Relaxed point defects in PtPb2Br6 (P21/c)

Each is one defect in a periodic cell, named by the atoms that it adds and removes. Nearby atoms may have rearranged, and its site needn't be the most stable one. Unless it was free, the lattice is the bulk crystal's, which may come from another functional.

One interstitial H atom (Br36HPb12Pt6, charge +1), loosely relaxed in r2SCAN+rVV10:
55
Lattice="-0.0983 6.5397 -8.6411 -9.31 6.5397 -0.0294 9.4083 6.5397 8.6706" pbc="T T T"
Br -4.106 12.151 -5.819
Br -0.487 5.228 -5.649
Pb -6.714 13.339 -5.449
Br -2.366 9.077 -4.626
Pt -0.055 9.845 -4.36
Pt -9.351 9.788 -4.31
Br -7.035 10.53 -4.017
Br 2.258 10.585 -4.03
Pb -2.65 6.134 -3.365
Pb -2.654 12.75 -3.244
Br 0.408 7.783 -3.133
Br 0.412 14.329 -2.963
Br -5.24 7.41 -2.809
Br -5.287 13.947 -2.829
Br -4.08 4.132 -1.503
Br -4.087 10.691 -1.454
Br 5.258 10.675 -1.452
Br -0.407 4.523 -1.306
Br -0.439 11.022 -1.284
Br -0.432 17.576 -1.318
H 0.278 7.293 -1.145
Pb -6.75 9.434 -1.01
Pb 2.679 9.554 -0.968
Pb 2.541 15.975 -1.004
Br -2.29 13.812 -0.287
Br 7.015 13.781 -0.259
Br -2.298 7.249 -0.194
Pt 0.014 13.044 0.022
Pt 0.02 19.582 0.01
Pt 0.023 6.499 0.139
Br -6.973 5.76 0.257
Br 2.327 12.306 0.349
Br 2.357 5.766 0.388
Pb -2.587 3.479 1.005
Pb 6.838 10.113 1.066
Pb -2.528 10.18 1.059
Br 0.474 1.969 1.335
Br 0.463 15.057 1.342
Br 0.438 8.508 1.514
Br -5.188 8.908 1.496
Br 4.125 8.91 1.508
Br 4.08 15.439 1.515
Br 5.296 5.673 2.85
Br 5.271 12.184 2.846
Br -0.405 5.325 2.956
Br -0.371 11.809 3.012
Pb 2.653 6.913 3.445
Pb 2.595 13.406 3.372
Br 7.055 9.04 4.078
Br -2.265 9.089 4.086
Pt 0.072 9.795 4.334
Br 2.396 10.519 4.617
Pb 6.869 6.188 5.33
Br 0.512 14.325 5.692
Br 4.184 7.378 5.913

One interstitial H atom (Br36HPb12Pt6, charge -1), loosely relaxed in r2SCAN+rVV10:
55
Lattice="-0.0983 6.5397 -8.6411 -9.31 6.5397 -0.0294 9.4083 6.5397 8.6706" pbc="T T T"
Br -4.182 12.174 -5.799
Br -0.536 5.325 -5.619
Pb -6.863 13.408 -5.296
Br -2.321 9.017 -4.842
Pt -0.054 9.841 -4.397
Pt -0.064 3.311 -4.314
Br -7.07 10.607 -4.028
Br 2.245 10.588 -3.988
Pb -2.576 12.769 -3.369
Pb -2.703 6.324 -3.259
Br 0.399 14.337 -3.073
Br -5.389 7.4 -2.896
Br 0.306 7.906 -2.908
Br -5.269 13.968 -2.842
Br -3.946 10.498 -1.831
Br -4.123 4.132 -1.595
Br 5.208 10.713 -1.465
Br -0.437 11.143 -1.4
Br -0.468 4.581 -1.313
Br -0.468 17.618 -1.287
Pb 2.482 9.472 -0.971
Pb 2.534 15.971 -0.995
Pb -6.687 9.692 -0.87
Br -2.768 7.353 -0.325
Br -2.345 13.843 -0.334
Br 7.023 13.889 -0.206
Pt -0.245 6.691 -0.115
Pt 0.02 0.015 0.016
H 1.248 6.326 -0.018
Pt -0.023 13.116 -0.029
Br -6.996 5.764 0.321
Br 2.28 12.341 0.281
Br 3.274 5.65 0.409
Pb -2.601 10.113 0.835
Pb -2.534 3.743 0.906
Pb 6.731 10.197 1.036
Br 0.358 8.651 1.202
Br 0.503 2.039 1.284
Br 0.413 15.106 1.329
Br 4.087 15.478 1.461
Br -5.232 8.947 1.615
Br 4.045 9.007 1.559
Br -0.332 5.269 2.787
Br 5.241 12.227 2.83
Br -0.417 11.845 2.992
Br 5.399 5.661 3.054
Pb 2.694 6.756 3.162
Pb 2.517 13.4 3.322
Br -2.256 9.031 3.905
Br 7.042 9.078 4.033
Pt 0.03 9.822 4.288
Br 2.318 10.61 4.653
Pb 6.856 6.301 5.462
Br 0.496 14.397 5.667
Br 4.113 7.438 5.842

One interstitial H atom (Br36HPb12Pt6, atomic moments summing to 0.9 μB), loosely relaxed in r2SCAN+rVV10:
55
Lattice="-0.0983 6.5397 -8.6411 -9.31 6.5397 -0.0294 9.4083 6.5397 8.6706" pbc="T T T"
Br -4.14 12.148 -5.799
Br -0.48 5.229 -5.612
Pb -6.75 13.338 -5.411
Br -2.369 9.107 -4.699
Pt -0.068 9.913 -4.447
Pt -9.331 9.766 -4.317
Br 2.235 10.649 -4.061
Br -7.031 10.533 -3.985
Pb -2.619 6.216 -3.25
Br 0.39 7.902 -3.154
Pb -2.689 12.751 -3.233
Br 0.415 14.328 -2.985
Br -5.246 7.42 -2.815
Br -5.31 13.939 -2.807
Br -4.093 4.12 -1.553
Br -4.047 10.634 -1.509
Br 5.242 10.673 -1.466
Br -0.439 4.404 -1.255
Br -0.44 11.056 -1.319
Br -0.431 17.579 -1.313
H 0.321 7.131 -1.047
Pb 2.519 15.946 -1.004
Pb -6.772 9.502 -0.911
Pb 2.593 9.535 -0.929
Br -2.288 13.845 -0.305
Br -2.431 7.268 -0.222
Br 7.02 13.788 -0.24
Pt 0.012 13.063 0.007
Pt 0.022 19.574 0.027
Br -6.975 5.74 0.284
Pt 0.027 6.398 0.265
Br 2.316 12.297 0.345
Br 2.523 5.643 0.474
Pb -2.579 3.529 0.931
Pb -2.49 10.034 0.979
Pb 6.832 10.181 1.044
Br 0.465 15.064 1.338
Br 0.475 1.954 1.362
Br 0.536 8.617 1.392
Br 4.148 8.935 1.495
Br 4.085 15.425 1.486
Br -5.203 8.924 1.572
Br -0.44 5.425 2.892
Br 5.329 5.667 2.868
Br 5.295 12.179 2.902
Br -0.39 11.816 3.016
Pb 2.689 6.906 3.355
Pb 2.608 13.401 3.403
Br 7.083 9.003 4.041
Br -2.259 9.055 4.04
Pt 0.054 9.807 4.349
Br 2.372 10.549 4.642
Pb 6.859 6.181 5.311
Br 0.536 14.298 5.681
Br 4.175 7.388 5.895
